Relaxed structures from a DFT study of a C dangling bond (backed by three Si) near the interface of SiO2 on 4H-SiC(11-20)

They can include metastable forms and reference structures, such as a clean host or a free molecule. Learned potentials proposed many of the starting structures, and made any amorphous part.

A periodic cell (C80H3O57Si106, net moment 1 μB), relaxed in HSE06:
246
Lattice="10.6618 0 0 0 10.0772 0 0.455 0.5969 26.1351" pbc="T T T"
C 8.101 2.111 0.54
Si 2.803 0.144 0.628
C 2.828 2.071 0.593
C 6.417 9.517 0.623
Si 8.118 0.207 0.729
Si 4.575 5.19 0.741
C 4.552 7.075 0.67
C 10.052 7.22 0.745
Si 6.343 7.619 0.675
Si 1.028 2.608 0.776
Si 6.328 2.724 0.782
C 6.338 4.594 0.837
Si 9.925 5.36 0.777
C 1.082 9.503 0.757
C 0.879 4.47 0.902
Si 1.179 7.656 0.895
Si 9.023 2.724 2.144
Si 5.451 0.144 2.169
Si 0.129 0.157 2.232
Si 3.698 2.661 2.193
C 7.274 7.104 2.23
Si 9.049 7.765 2.241
C 3.676 9.613 2.202
C 9.016 9.651 2.238
C 0.117 2.039 2.273
C 5.461 2.031 2.266
C 3.692 4.545 2.254
C 9.034 4.617 2.273
Si 1.927 5.159 2.3
Si 7.254 5.222 2.32
Si 3.722 7.71 2.256
C 1.988 7.026 2.381
C 2.795 2.054 3.745
C 8.135 2.084 3.724
C 6.36 9.612 3.73
Si 2.803 0.163 3.752
Si 8.13 0.191 3.764
Si 1.014 2.674 3.798
Si 6.353 2.678 3.788
C 1.022 4.556 3.831
C 6.354 4.568 3.822
Si 4.584 5.196 3.791
Si 9.918 5.209 3.809
C 4.617 7.096 3.78
C 9.92 7.11 3.787
Si 1.04 7.713 3.83
Si 6.383 7.728 3.771
C 1.032 9.601 3.769
Si 0.136 0.164 5.31
Si 5.467 0.164 5.287
C 0.13 2.054 5.329
C 5.465 2.056 5.318
Si 3.687 2.679 5.294
Si 9.02 2.689 5.293
C 3.693 4.569 5.322
C 9.024 4.577 5.332
Si 1.92 5.199 5.347
Si 7.249 5.205 5.34
C 7.259 7.101 5.312
Si 3.704 7.72 5.311
Si 9.029 7.73 5.318
C 3.692 9.609 5.294
C 9.017 9.621 5.302
C 1.928 7.094 5.352
Si 2.802 0.165 6.836
Si 8.131 0.17 6.84
C 2.798 2.059 6.833
C 8.129 2.064 6.836
C 4.591 7.097 6.842
Si 6.364 7.725 6.843
C 1.025 9.613 6.85
C 6.355 9.613 6.83
Si 1.021 2.683 6.863
Si 6.352 2.684 6.855
C 1.027 4.571 6.875
C 6.358 4.573 6.867
Si 4.585 5.203 6.856
Si 9.916 5.207 6.861
C 9.92 7.103 6.852
Si 1.034 7.724 6.87
C 5.461 2.061 8.39
C 10.79 2.063 8.403
Si 3.684 2.683 8.372
Si 9.016 2.688 8.382
C 3.695 4.572 8.389
C 9.026 4.576 8.389
Si 1.921 5.205 8.404
Si 7.251 5.207 8.395
C 1.925 7.101 8.398
C 7.256 7.101 8.377
Si 3.7 7.723 8.373
Si 9.03 7.728 8.384
C 3.689 9.611 8.373
C 9.018 9.617 8.377
Si 5.464 10.244 8.373
Si 10.794 10.247 8.387
C 2.789 2.057 9.899
C 8.122 2.064 9.919
Si 1.016 2.688 9.947
Si 6.347 2.686 9.933
C 1.033 4.576 9.94
C 6.364 4.575 9.93
Si 4.589 5.203 9.923
Si 9.921 5.208 9.918
C 4.597 7.096 9.895
C 9.928 7.103 9.915
Si 1.037 7.729 9.928
Si 6.371 7.727 9.909
C 1.016 9.62 9.926
C 6.35 9.616 9.912
Si 2.794 10.241 9.912
Si 8.126 10.247 9.912
Si 3.67 2.68 11.428
C 9.038 4.579 11.449
C 7.285 7.104 11.435
Si 3.709 7.713 11.422
C 3.681 9.603 11.448
C 9.01 9.622 11.445
Si 5.445 10.252 11.446
C 5.446 2.066 11.473
C 10.774 2.08 11.507
Si 9.005 2.691 11.456
C 3.7 4.562 11.455
Si 1.934 5.21 11.473
Si 7.261 5.208 11.459
C 1.934 7.104 11.455
Si 9.055 7.736 11.451
Si 10.785 10.259 11.467
C 2.735 2.035 12.905
C 4.655 7.036 12.89
Si 6.388 7.741 12.944
C 8.086 2.048 12.987
Si 6.332 2.688 13.028
C 1.085 4.623 13.043
C 6.382 4.571 13.011
Si 4.602 5.16 12.997
Si 9.954 5.233 12.96
C 9.959 7.115 12.992
Si 1.078 7.746 13.004
C 1.002 9.622 13
C 6.307 9.631 12.977
Si 2.768 10.233 12.98
Si 8.086 10.228 12.976
Si 1.018 2.725 13.056
Si 3.571 2.598 14.425
Si 8.979 2.735 14.433
Si 3.863 7.686 14.386
C 9.039 4.615 14.466
Si 7.289 5.305 14.486
C 2.081 7.211 14.524
C 7.265 7.165 14.491
Si 9.025 7.705 14.514
C 3.717 9.528 14.476
C 8.99 9.56 14.455
Si 10.698 10.222 14.499
C 5.359 2.045 14.555
C 10.723 2.042 14.586
C 3.728 4.501 14.578
Si 1.997 5.331 14.588
Si 5.447 10.225 14.565
H 8.497 9.937 15.358
H 2.879 2.087 15.624
O 4.763 7.273 15.722
O 5.478 2.695 15.85
O 6.434 5.012 15.845
O 0.964 5.065 15.813
O 9.704 6.928 15.836
O 0.564 9.469 15.848
O 3.06 9.485 15.782
O 6.203 9.472 15.817
Si 10.02 5.321 15.898
Si 1.788 8.416 15.949
O 8.459 2.348 15.957
O 0.336 2.441 15.973
Si 4.993 4.282 15.976
Si 6.297 7.828 15.96
Si 9.69 2.82 16.931
O 9.607 4.438 17.202
O 1.664 7.632 17.344
O 4.366 4.603 17.414
O 6.935 7.504 17.419
O 9.691 2.099 18.339
Si 1.71 7.813 18.944
Si 7.151 8.127 18.911
Si 4.539 4.293 18.98
O 8.586 8.887 18.979
O 5.839 9.046 19.148
O 3.277 8.074 19.237
O 3.959 2.845 19.296
O 0.599 8.924 19.342
O 6.098 4.321 19.372
O 3.736 10.464 19.62
O 1.384 6.488 19.824
Si 9.32 2.139 19.907
O 3.736 5.36 19.859
Si 4.395 9.041 19.865
Si 9.813 9.227 20
O 7.771 2.481 20.143
O 7.194 7.08 20.132
Si 3.297 1.76 20.257
O 1.705 1.984 20.279
O 9.675 0.682 20.449
O 10.175 3.218 20.743
Si 6.869 3.706 20.654
Si 2.462 5.727 20.773
Si 0.998 2.999 21.318
O 7.728 4.881 21.332
O 1.762 4.415 21.378
O 9.712 8.439 21.397
O 4.582 8.671 21.424
Si 7.168 6.367 21.581
O 3.726 1.798 21.808
O 5.819 3.244 21.767
O 3.014 6.629 22.003
O 5.65 6.383 22.152
Si 4.399 7.382 22.384
Si 4.993 2.23 22.689
O 8.101 7.022 22.723
O 1.033 2.354 22.81
Si 8.977 8.372 22.825
O 5.886 0.95 23.035
O 7.975 9.589 23.153
O 4.394 7.883 23.915
Si 7.184 0.671 23.951
O 8.078 2.024 23.96
O 4.493 2.942 24.036
O 10.121 8.29 23.973
O 10.029 3.774 24.078
Si 0.853 3.164 24.192
O 2.19 4.08 24.416
O 7.586 4.554 24.465
Si 8.639 3.3 24.776
Si 3.619 3.697 25.148
Si 3.955 8.332 25.39
Si 10.304 8.978 25.415
O 6.481 10.473 25.411
Si 7.766 5.787 25.529
O 7.446 7.406 25.484
O 0.972 9.944 25.549
O 3.869 9.969 25.496
O 9.152 10.109 25.546
O 0.763 2.442 25.643
O 4.324 5.102 25.561
H 6.009 2.89 25.75
O 9.375 5.647 25.691
O 2.473 7.72 25.72

A periodic cell (C80H3O57Si106, charge -1), relaxed in HSE06:
246
Lattice="10.6618 0 0 0 10.0772 0 0.455 0.5969 26.1351" pbc="T T T"
C 8.107 2.111 0.547
Si 2.791 0.167 0.628
C 2.82 2.086 0.6
C 6.417 9.516 0.625
Si 8.12 0.206 0.732
Si 4.566 5.188 0.735
C 4.552 7.08 0.667
C 10.052 7.208 0.746
Si 6.345 7.615 0.68
Si 1.018 2.708 0.799
Si 6.333 2.726 0.788
C 0.94 4.515 0.827
C 6.335 4.595 0.847
Si 9.998 5.312 0.789
C 1.08 9.501 0.758
Si 1.18 7.644 0.885
Si 5.444 0.145 2.167
Si 0.129 0.162 2.229
Si 3.694 2.67 2.186
Si 9.033 2.731 2.15
Si 1.886 5.133 2.235
C 7.271 7.101 2.236
Si 9.054 7.753 2.232
C 3.671 9.614 2.202
C 9.016 9.643 2.239
C 0.116 2.03 2.278
C 5.461 2.031 2.272
C 3.686 4.548 2.254
C 9.018 4.617 2.284
Si 7.256 5.215 2.328
Si 3.711 7.707 2.253
C 1.986 7.02 2.376
Si 2.798 0.164 3.747
C 2.793 2.054 3.747
C 8.132 2.08 3.731
C 6.356 9.61 3.731
Si 8.129 0.189 3.758
Si 1.01 2.682 3.791
Si 6.351 2.678 3.787
C 1.029 4.56 3.839
C 6.343 4.567 3.831
Si 4.571 5.192 3.782
Si 9.922 5.199 3.801
C 4.613 7.095 3.78
C 9.92 7.104 3.789
Si 1.042 7.705 3.817
Si 6.379 7.725 3.767
C 1.03 9.596 3.772
Si 0.136 0.162 5.303
Si 5.464 0.162 5.281
C 0.129 2.052 5.332
C 5.462 2.053 5.323
Si 3.683 2.679 5.288
Si 9.019 2.688 5.289
C 3.689 4.568 5.327
C 9.021 4.574 5.338
Si 1.914 5.195 5.338
Si 7.246 5.201 5.336
C 7.257 7.098 5.315
Si 3.7 7.717 5.304
Si 9.029 7.725 5.31
C 3.69 9.607 5.296
C 9.016 9.617 5.303
C 1.927 7.091 5.353
Si 2.799 0.163 6.83
Si 8.13 0.167 6.834
C 2.795 2.057 6.836
C 8.126 2.061 6.84
Si 4.581 5.2 6.85
C 4.589 7.095 6.844
Si 6.363 7.722 6.838
C 6.353 9.61 6.832
Si 1.018 2.682 6.858
Si 6.35 2.681 6.851
C 1.026 4.57 6.883
C 6.356 4.57 6.872
Si 9.915 5.203 6.857
C 9.918 7.1 6.855
Si 1.033 7.721 6.863
C 1.022 9.61 6.852
C 5.459 2.058 8.394
C 10.788 2.06 8.407
Si 3.681 2.681 8.368
Si 9.014 2.685 8.378
C 3.693 4.569 8.392
C 9.023 4.574 8.393
Si 1.918 5.202 8.401
Si 7.249 5.203 8.391
C 1.923 7.098 8.4
C 7.254 7.099 8.38
Si 3.698 7.719 8.369
Si 9.028 7.724 8.379
C 3.687 9.608 8.375
C 9.016 9.614 8.378
Si 5.462 10.241 8.369
Si 10.792 10.245 8.383
C 2.787 2.054 9.901
C 8.119 2.061 9.921
Si 1.014 2.685 9.944
Si 6.344 2.683 9.93
C 1.031 4.573 9.945
C 6.362 4.572 9.933
Si 4.587 5.199 9.92
Si 9.919 5.205 9.915
C 4.595 7.093 9.898
C 9.926 7.1 9.917
Si 1.035 7.726 9.924
Si 6.369 7.723 9.906
C 1.014 9.618 9.928
C 6.348 9.613 9.913
Si 2.792 10.238 9.908
Si 8.124 10.243 9.908
Si 3.668 2.676 11.426
C 7.284 7.101 11.437
Si 3.707 7.709 11.42
Si 9.053 7.732 11.448
C 3.679 9.6 11.449
C 9.008 9.619 11.447
Si 5.443 10.248 11.444
C 5.444 2.063 11.476
C 10.772 2.077 11.509
Si 9.002 2.688 11.453
C 3.698 4.559 11.458
C 9.036 4.576 11.451
Si 1.932 5.207 11.471
Si 7.259 5.204 11.457
C 1.933 7.101 11.457
Si 10.783 10.255 11.464
C 2.733 2.032 12.907
C 4.653 7.033 12.893
Si 6.386 7.737 12.943
C 8.083 2.045 12.987
Si 6.329 2.684 13.027
C 1.083 4.62 13.045
C 6.38 4.568 13.012
Si 4.599 5.156 12.997
Si 9.952 5.229 12.959
C 9.958 7.111 12.993
Si 1.077 7.742 13.002
C 1 9.618 13.001
C 6.305 9.628 12.978
Si 2.766 10.23 12.979
Si 8.084 10.225 12.974
Si 1.015 2.721 13.055
Si 3.569 2.595 14.424
Si 8.976 2.731 14.43
Si 3.862 7.683 14.387
C 9.037 4.611 14.466
Si 7.285 5.301 14.485
C 2.079 7.207 14.526
C 7.263 7.161 14.492
Si 9.023 7.7 14.512
C 3.714 9.524 14.477
C 8.988 9.556 14.455
Si 10.697 10.217 14.497
C 5.356 2.042 14.556
C 10.72 2.038 14.586
C 3.726 4.497 14.582
Si 1.994 5.327 14.588
Si 5.445 10.221 14.563
H 8.495 9.932 15.358
H 2.879 2.086 15.626
O 4.762 7.271 15.724
O 6.432 5.008 15.846
O 0.962 5.061 15.814
O 9.701 6.923 15.836
O 0.562 9.466 15.847
O 3.057 9.481 15.784
O 6.201 9.469 15.817
O 5.476 2.69 15.852
Si 10.018 5.316 15.897
O 8.453 2.346 15.953
O 0.329 2.436 15.975
Si 4.991 4.277 15.981
Si 6.296 7.825 15.961
Si 1.785 8.411 15.951
Si 9.681 2.815 16.93
O 9.603 4.434 17.201
O 1.659 7.628 17.346
O 4.367 4.595 17.419
O 6.939 7.5 17.418
O 9.673 2.089 18.334
Si 1.708 7.824 18.947
Si 7.152 8.122 18.914
Si 4.537 4.304 18.993
O 8.585 8.885 18.979
O 5.841 9.042 19.14
O 3.27 8.111 19.223
O 3.936 2.869 19.323
O 0.592 8.933 19.332
O 6.097 4.321 19.376
O 3.777 10.491 19.636
O 1.39 6.505 19.834
Si 9.314 2.142 19.907
O 3.742 5.393 19.851
Si 4.402 9.053 19.869
Si 9.81 9.229 20.005
O 7.767 2.486 20.147
O 7.193 7.074 20.13
Si 3.302 1.77 20.29
O 1.706 1.962 20.296
O 9.666 0.684 20.448
O 10.182 3.225 20.718
Si 6.863 3.709 20.667
Si 2.466 5.731 20.78
Si 0.993 2.99 21.326
O 7.727 4.884 21.334
O 1.769 4.405 21.352
O 9.72 8.439 21.397
O 4.584 8.665 21.419
Si 7.169 6.37 21.589
O 3.727 1.807 21.839
O 5.807 3.251 21.77
O 3.017 6.63 22.01
O 5.65 6.385 22.15
Si 4.402 7.387 22.397
Si 5.001 2.236 22.721
O 8.104 7.035 22.716
O 0.997 2.342 22.806
Si 8.986 8.38 22.833
O 5.911 0.956 23.025
O 7.988 9.603 23.14
O 4.412 7.912 23.913
Si 7.203 0.681 23.959
O 8.091 2.036 23.968
O 10.129 8.297 23.973
O 4.532 2.931 24.077
O 10.037 3.783 24.064
Si 0.866 3.174 24.197
O 2.239 4.04 24.307
O 7.599 4.564 24.474
Si 8.658 3.315 24.79
Si 3.611 3.711 25.155
Si 3.963 8.362 25.393
Si 10.302 8.971 25.43
O 6.489 10.467 25.408
O 4.36 5.104 25.533
O 7.46 7.403 25.494
O 3.885 10.001 25.498
O 9.137 10.097 25.544
Si 7.788 5.783 25.557
O 0.949 9.966 25.556
O 0.777 2.491 25.659
O 9.388 5.623 25.723
O 2.477 7.773 25.689
H 6.02 2.883 25.758

A periodic cell (C160H7O114Si212, charge +1), relaxed in HSE06:
493
Lattice="10.6618 10.0772 0 -10.6618 10.0772 0 0.455 0.5969 26.1351" pbc="T T T"
C -2.565 12.192 0.541
C 8.095 12.185 0.54
C -4.244 9.519 0.624
C 6.411 9.515 0.621
Si -7.854 10.21 0.632
Si 2.802 10.221 0.631
C -7.838 12.146 0.599
C 2.827 12.144 0.592
Si 4.579 5.195 0.745
C -6.114 7.072 0.665
C 4.55 7.074 0.675
C -0.611 7.235 0.744
Si -4.326 7.621 0.67
Si 6.343 7.618 0.676
Si -2.546 10.292 0.732
Si 8.112 10.277 0.726
Si 4.565 15.261 0.734
Si 1.025 2.538 0.77
C -4.327 4.591 0.83
Si -0.785 5.405 0.756
C -9.582 9.507 0.755
C 1.079 9.505 0.758
Si 1.023 12.706 0.771
Si -4.337 12.803 0.776
Si 6.322 12.796 0.786
C 0.935 14.603 0.789
C -4.327 14.672 0.837
Si -0.739 15.424 0.801
C -0.611 17.294 0.751
Si 1.179 7.666 0.899
Si 1.175 17.736 0.899
C 0.799 4.422 0.995
Si -1.653 2.708 2.143
Si -1.643 12.803 2.148
Si 0.127 0.14 2.235
C -3.387 7.105 2.225
C 7.272 7.104 2.232
Si -1.619 7.779 2.248
C -6.986 9.611 2.203
C 3.673 9.612 2.204
C -1.646 9.658 2.24
C 9.012 9.654 2.239
Si -5.21 10.22 2.172
Si 0.127 10.247 2.231
Si 5.449 10.219 2.171
Si -6.964 12.733 2.204
Si 3.693 12.737 2.193
Si -1.614 17.839 2.244
C 0.108 2.046 2.285
C 3.688 4.542 2.256
C -1.602 4.603 2.272
Si -3.419 5.229 2.307
Si 1.949 5.178 2.342
Si -6.943 7.705 2.256
Si 3.727 7.714 2.26
C -5.204 12.109 2.263
C 0.119 12.128 2.264
C 5.458 12.108 2.269
C 3.685 14.622 2.25
C -1.633 14.693 2.281
Si 1.911 15.231 2.297
Si -3.408 15.298 2.323
C 1.981 7.03 2.386
C 1.985 17.103 2.381
C -4.303 9.612 3.73
C 6.357 9.613 3.73
C -7.87 12.13 3.748
C 2.792 12.132 3.744
C -2.529 12.162 3.726
C 8.133 12.161 3.725
Si 1.016 2.664 3.814
C 1.009 4.548 3.836
C -4.298 4.566 3.814
Si -0.748 5.218 3.822
Si 4.587 5.199 3.802
C -6.045 7.094 3.777
C -0.744 7.113 3.786
C 4.614 7.096 3.782
Si -4.281 7.729 3.773
Si 1.035 7.723 3.839
Si 6.384 7.729 3.774
C -9.632 9.603 3.771
C 1.028 9.606 3.768
Si -7.858 10.235 3.757
Si 2.801 10.242 3.756
Si -2.534 10.271 3.77
Si 8.126 10.265 3.769
Si -4.31 12.755 3.79
Si 1.011 12.753 3.799
Si 6.349 12.752 3.789
C -4.311 14.645 3.821
C 1.018 14.634 3.824
Si -0.749 15.286 3.816
Si 4.58 15.273 3.785
C -0.744 17.188 3.789
Si 1.038 17.786 3.832
Si 0.133 0.16 5.317
C 0.127 2.052 5.333
Si -1.645 2.688 5.298
C -1.641 4.577 5.332
C 3.691 4.57 5.324
Si -3.417 5.207 5.343
C -3.405 7.101 5.311
C 7.257 7.101 5.314
Si -6.959 7.719 5.313
Si -1.638 7.734 5.325
Si 3.704 7.724 5.316
C -6.971 9.608 5.294
C -1.647 9.622 5.303
C 3.69 9.611 5.295
C 9.014 9.622 5.303
Si -5.196 10.24 5.291
Si 0.133 10.244 5.314
Si 5.465 10.242 5.29
C -5.198 12.133 5.317
C 0.128 12.133 5.327
C 5.464 12.134 5.318
Si -6.974 12.755 5.302
Si -1.645 12.768 5.298
Si 3.685 12.757 5.296
C 3.695 14.647 5.318
C -1.641 14.654 5.335
Si -3.415 15.282 5.345
Si 1.917 15.276 5.343
Si -1.635 17.806 5.323
Si 1.927 5.208 5.36
C 1.926 7.097 5.353
C 1.927 17.172 5.351
C -6.072 7.098 6.842
C 4.589 7.098 6.843
Si -4.3 7.726 6.847
Si 6.363 7.726 6.848
C -4.309 9.614 6.831
C 1.022 9.614 6.85
C 6.353 9.614 6.831
Si -7.862 10.24 6.84
Si -2.534 10.249 6.844
Si 2.8 10.244 6.84
Si 8.128 10.247 6.845
C -7.866 12.136 6.834
C -2.535 12.141 6.837
C 2.796 12.137 6.832
C 8.127 12.142 6.837
Si 1.02 2.681 6.871
C -4.305 4.573 6.866
C 1.023 4.57 6.871
Si -0.749 5.21 6.867
Si 4.585 5.205 6.863
C -0.744 7.104 6.853
Si 1.031 7.728 6.876
C -9.639 9.612 6.851
Si -4.311 12.761 6.859
Si 1.019 12.761 6.865
Si 6.349 12.762 6.858
C 1.027 14.649 6.872
C -4.306 14.65 6.869
Si -0.748 15.285 6.865
Si 4.582 15.281 6.858
C -0.743 17.181 6.854
Si 1.032 17.8 6.873
C 0.127 2.063 8.405
Si -1.648 2.688 8.387
C -1.639 4.576 8.39
C 3.692 4.572 8.39
Si -3.414 5.208 8.398
Si 1.92 5.207 8.409
C -3.408 7.102 8.377
C 1.923 7.101 8.399
C 7.254 7.102 8.379
Si -6.964 7.722 8.377
Si -1.635 7.729 8.389
Si 3.699 7.724 8.378
C -6.975 9.611 8.374
C -1.646 9.617 8.378
C 3.686 9.612 8.374
C 9.016 9.617 8.378
Si -5.2 10.244 8.377
Si 0.13 10.249 8.392
Si 5.462 10.245 8.378
C -5.202 12.138 8.391
C 0.127 12.141 8.403
C 5.46 12.139 8.391
Si -6.979 12.76 8.378
Si -1.647 12.766 8.386
Si 3.682 12.761 8.376
C 3.693 14.649 8.388
C -1.638 14.654 8.391
Si -3.412 15.284 8.399
Si 1.919 15.282 8.406
C 1.924 17.178 8.399
Si -1.634 17.805 8.389
Si 0.13 20.324 8.392
C -4.3 4.575 9.931
C 1.03 4.576 9.939
Si -0.743 5.209 9.922
Si 4.588 5.204 9.927
C -6.067 7.096 9.896
C -0.736 7.103 9.916
C 4.595 7.097 9.897
Si -4.294 7.727 9.913
Si 1.034 7.73 9.932
Si 6.369 7.727 9.914
C -9.647 9.621 9.928
C -4.314 9.617 9.912
C 1.014 9.621 9.927
C 6.348 9.617 9.913
Si -7.87 10.241 9.916
Si -2.538 10.247 9.916
Si 2.792 10.243 9.916
Si 8.123 10.247 9.916
C -7.874 12.134 9.9
C -2.542 12.142 9.919
C 2.788 12.134 9.899
C 8.12 12.142 9.921
Si -4.316 12.764 9.936
Si 6.345 12.764 9.937
C -4.3 14.652 9.931
C 1.031 14.653 9.94
Si -0.742 15.286 9.922
Si 4.587 15.28 9.925
C -0.736 17.181 9.917
Si 1.035 17.806 9.932
Si 1.014 2.688 9.951
Si 1.015 12.766 9.95
C -1.627 4.579 11.45
C -3.378 7.105 11.436
C 7.284 7.105 11.437
Si -6.955 7.713 11.425
Si 3.707 7.714 11.426
C -6.982 9.603 11.449
C -1.654 9.623 11.446
C 3.679 9.604 11.449
C 9.008 9.623 11.447
Si -5.219 10.252 11.45
Si -6.993 12.757 11.431
Si 3.669 12.758 11.431
C -1.626 14.657 11.45
C 0.111 2.081 11.507
Si -1.659 2.692 11.461
C 3.697 4.562 11.456
Si -3.403 5.208 11.462
Si 1.932 5.211 11.475
C 1.933 7.104 11.455
Si -1.609 7.736 11.455
Si 0.121 10.259 11.47
Si 5.443 10.252 11.45
C -5.217 12.144 11.474
C 5.445 12.144 11.475
C 0.111 12.158 11.508
Si -1.658 12.769 11.458
C 3.698 14.64 11.456
Si -3.402 15.285 11.462
Si 1.932 15.287 11.475
C 1.933 17.181 11.456
Si -1.609 17.813 11.455
Si 0.121 20.336 11.47
C -6.009 7.037 12.892
C 4.653 7.037 12.891
Si -4.276 7.742 12.947
Si 6.386 7.742 12.948
C -7.928 12.113 12.905
C 2.734 12.113 12.906
C -4.282 4.572 13.012
C 1.082 4.623 13.042
Si -0.71 5.233 12.964
Si 4.6 5.16 12.999
C -0.705 7.115 12.994
Si 1.076 7.746 13.006
C -4.356 9.632 12.978
C 1 9.622 13.001
C 6.306 9.632 12.979
Si -7.896 10.234 12.983
Si -2.578 10.229 12.978
Si 2.766 10.234 12.983
Si 8.084 10.229 12.98
C -2.578 12.126 12.985
C 8.085 12.126 12.992
Si -4.331 12.766 13.03
Si 6.331 12.766 13.032
C -4.282 14.649 13.011
C 1.083 14.701 13.044
Si 4.6 15.237 13
Si -0.709 15.311 12.963
C -0.704 17.193 12.994
Si 1.076 17.823 13.007
C 1 19.699 13.001
Si 1.017 2.725 13.058
Si 1.016 12.803 13.06
Si -1.682 2.734 14.44
Si -6.801 7.686 14.389
Si 3.862 7.687 14.388
Si -7.092 12.675 14.426
Si 3.569 12.675 14.428
Si -1.686 12.813 14.432
C -1.625 4.614 14.47
Si -3.375 5.305 14.489
C -3.398 7.165 14.492
C 2.079 7.212 14.524
C 7.263 7.166 14.494
Si -1.639 7.705 14.516
C -6.946 9.528 14.478
C 3.715 9.529 14.477
C -1.674 9.561 14.456
C 8.989 9.561 14.457
Si 0.034 10.222 14.502
Si 10.697 10.222 14.502
C -1.625 14.692 14.467
Si -3.375 15.383 14.488
C 2.079 17.288 14.525
Si -1.639 17.782 14.517
C 0.063 2.043 14.587
C 3.726 4.501 14.578
Si 1.996 5.332 14.588
Si -5.217 10.226 14.568
Si 5.445 10.226 14.568
C -5.304 12.123 14.556
C 0.058 12.12 14.589
C 5.357 12.123 14.557
C 3.726 14.578 14.581
Si 1.994 15.408 14.591
H -2.168 9.937 15.359
H 8.495 9.937 15.361
H -7.785 12.163 15.624
H 2.875 12.164 15.625
O -5.901 7.273 15.723
O 4.76 7.273 15.722
O -4.231 5.014 15.848
O 0.963 5.068 15.813
O -0.96 6.929 15.837
O -7.603 9.484 15.784
O -4.46 9.472 15.819
O 0.561 9.468 15.85
O 3.058 9.485 15.783
O 6.201 9.473 15.819
O -4.23 15.09 15.847
O 0.961 15.14 15.815
O -0.96 17.004 15.838
O 0.562 19.547 15.85
Si -0.642 5.323 15.9
Si 1.786 8.416 15.95
O -5.187 12.773 15.85
O 5.477 12.773 15.852
Si -0.644 15.397 15.9
O 0.344 2.444 15.971
Si -4.367 7.828 15.961
Si 6.294 7.829 15.963
O -2.214 12.426 15.951
O 8.468 12.423 15.967
O 0.326 12.516 15.978
Si -5.671 14.36 15.975
Si 4.991 14.36 15.98
Si 1.786 18.493 15.951
Si -0.959 2.822 16.934
Si -0.987 12.896 16.93
O -1.051 4.439 17.205
O -1.061 14.513 17.203
O 1.666 7.63 17.344
O 1.662 17.708 17.345
O 4.362 4.603 17.413
O -3.727 7.503 17.42
O 6.927 7.506 17.425
O 4.362 14.678 17.419
O -0.932 2.105 18.346
O -1.007 12.169 18.336
Si 1.713 7.803 18.944
Si -3.511 8.13 18.909
Si 7.144 8.13 18.916
Si 1.705 17.886 18.945
O -2.076 8.891 18.978
O 8.583 8.882 18.985
Si -6.123 14.361 18.976
Si 4.538 14.361 18.983
O -4.826 9.045 19.147
O -7.385 8.051 19.243
O 3.282 8.054 19.242
O 5.834 9.054 19.157
O -6.719 12.916 19.286
O 4.014 12.887 19.288
O 0.601 19.005 19.343
O 0.602 8.912 19.35
O -4.564 14.374 19.365
O 6.094 14.432 19.384
O -6.946 10.449 19.596
O 3.699 10.443 19.642
O 1.387 6.475 19.821
O 1.368 16.565 19.827
Si -1.332 2.141 19.906
O 3.749 5.351 19.867
Si -6.273 9.034 19.856
Si 4.389 9.033 19.87
Si -1.357 12.206 19.907
O 3.7 15.393 19.87
Si -0.847 9.223 19.998
Si -0.849 19.303 20
O -3.465 7.088 20.136
O 7.182 7.081 20.137
O 7.782 12.579 20.112
Si -7.373 11.823 20.24
O -2.906 12.532 20.174
O 1.697 1.975 20.288
Si 3.301 11.84 20.253
O 1.715 12.106 20.256
O -0.974 10.756 20.45
O 9.664 10.757 20.453
Si 6.876 13.792 20.645
O -0.502 13.296 20.73
Si -3.801 13.774 20.658
O -0.487 3.209 20.774
Si 2.47 5.723 20.77
Si 2.437 15.8 20.781
Si 1.006 3 21.324
O -2.933 4.884 21.341
Si 0.98 13.083 21.309
O -2.939 14.95 21.328
O 1.773 4.412 21.386
O -0.96 8.438 21.398
O -6.086 8.678 21.421
O 4.583 8.662 21.431
O 1.718 14.511 21.415
O -0.941 18.515 21.399
Si -3.499 6.369 21.579
Si -3.493 16.437 21.581
O -6.933 11.849 21.79
O 3.72 11.888 21.81
O -4.861 13.339 21.776
O 5.844 13.297 21.762
O 3.015 6.619 22.007
O 3.007 16.708 22.001
O -5.018 6.384 22.147
O 5.656 6.377 22.168
Si -6.269 7.385 22.373
Si 4.401 7.373 22.385
O -2.574 7.026 22.733
Si -5.689 12.313 22.679
Si 5.007 12.288 22.675
O -2.551 17.085 22.722
O 1.067 2.376 22.831
Si -1.698 8.376 22.821
O 1.004 12.401 22.79
Si -1.677 18.435 22.822
O 5.883 10.992 23.015
O -4.785 11.051 23.057
O -2.696 9.595 23.159
O 7.98 9.571 23.161
O -6.271 7.884 23.91
O 4.384 7.868 23.921
Si 7.174 10.726 23.943
O -0.55 8.292 23.973
Si -3.478 10.762 23.953
O -2.572 12.106 23.962
O 8.06 12.086 23.959
O -6.241 13.034 24.01
O 4.548 12.988 24.046
O -0.536 18.356 23.977
O -0.654 3.767 24.087
O -0.615 13.857 24.082
Si 0.831 3.171 24.204
Si 0.862 13.214 24.174
O 2.229 14.094 24.364
O 2.131 4.131 24.518
O -3.091 4.546 24.459
O -3.069 14.633 24.466
Si -2.049 3.285 24.771
Si -2.009 13.384 24.773
Si 3.644 13.736 25.133
Si 3.604 3.705 25.156
Si -6.705 8.336 25.381
Si 3.95 8.32 25.392
Si -0.358 8.994 25.402
O -4.178 10.486 25.417
O 6.472 10.463 25.409
Si -0.361 19.046 25.417
Si -2.922 5.786 25.51
O -3.227 7.405 25.478
O 7.444 7.407 25.486
O 0.982 9.939 25.544
O -6.788 9.974 25.494
O 3.854 9.955 25.5
O -1.505 10.121 25.55
O 9.152 10.105 25.548
Si -2.893 15.866 25.529
O 0.737 2.418 25.645
O 4.302 5.108 25.577
O 0.768 12.52 25.641
O 4.323 15.161 25.553
O 0.968 20.019 25.553
O -1.304 5.657 25.675
O 2.468 7.691 25.739
H -4.666 12.977 25.745
H 6.014 12.959 25.75
O -1.288 15.722 25.707
O 2.471 17.813 25.718
H 1.913 15.599 26.052
